Relaxed crystal structures

BaPbMnReO6 (Imm2), relaxed in r2SCAN:
{"group": "Imm2", "cell": {"a": 5.727, "b": 5.769, "c": 8.252}, "sites": [["Ba", "2a", 0, 0, 0], ["Pb", "2a", 0, 0, 0.4593], ["Mn", "2b", 0, 0.5, 0.242], ["Re", "2b", 0, 0.5, 0.7611], ["O", "2b", 0, 0.5, 0.5416], ["O", "2b", 0, 0.5, 0.9957], ["O", "8e", 0.2499, 0.2309, 0.2776]]}

BaPbFeMoO6 (R3m), relaxed in r2SCAN:
{"group": "R3m", "cell": {"a": 5.657, "c": 13.923}, "sites": [["Ba", "3a", 0, 0, 0.254], ["Pb", "3a", 0, 0, 0.7643], ["Fe", "3a", 0, 0, 0.0042], ["Mo", "3a", 0, 0, 0.5019], ["O", "9b", 0.1708, 0.8292, 0.087], ["O", "9b", 0.8311, 0.1689, 0.9134]]}

BaPbMnTcO6 (F-43m), relaxed in SCAN:
{"group": "F-43m", "cell": {"a": 7.855}, "sites": [["Ba", "4c", 0.25, 0.25, 0.25], ["Pb", "4d", 0.75, 0.75, 0.75], ["Mn", "4a", 0, 0, 0], ["Tc", "4b", 0.5, 0.5, 0.5], ["O", "24f", 0.2439, 0, 0]]}

Ba3PbNiCrRe2O12 (R3m), relaxed in r2SCAN:
{"group": "R3m", "cell": {"a": 5.646, "c": 27.676}, "sites": [["Ba", "3a", 0, 0, 0.125], ["Pb", "3a", 0, 0, 0.3829], ["Ba", "3a", 0, 0, 0.6244], ["Ba", "3a", 0, 0, 0.8724], ["Cr", "3a", 0, 0, -0.0005], ["Ni", "3a", 0, 0, 0.5004], ["Re", "3a", 0, 0, 0.2516], ["Re", "3a", 0, 0, 0.7465], ["O", "9b", 0.8329, 0.1671, 0.0403], ["O", "9b", 0.1692, 0.8308, 0.9576], ["O", "9b", 0.8262, 0.1738, 0.5435], ["O", "9b", 0.1691, 0.8309, 0.4535]]}

Ba4NiFeRe2O12 (R-3m), relaxed in r2SCAN:
{"group": "R-3m", "cell": {"a": 5.694, "c": 27.901}, "sites": [["Ba", "6c", 0, 0, 0.1261], ["Ba", "6c", 0, 0, 0.3762], ["Fe", "3a", 0, 0, 0], ["Ni", "3b", 0, 0, 0.5], ["Re", "6c", 0, 0, 0.2507], ["O", "18h", 0.8272, 0.1728, 0.0428], ["O", "18h", 0.8264, 0.1736, 0.5437]]}

Ba2Sr2NiCrOs2O12 (R-3m), relaxed in r2SCAN:
{"group": "R-3m", "cell": {"a": 5.591, "c": 27.457}, "sites": [["Ba", "6c", 0, 0, 0.1259], ["Sr", "6c", 0, 0, 0.376], ["Cr", "3a", 0, 0, 0], ["Ni", "3b", 0, 0, 0.5], ["Os", "6c", 0, 0, 0.2524], ["O", "18h", 0.8315, 0.1685, 0.0398], ["O", "18h", 0.8306, 0.1694, 0.5456]]}
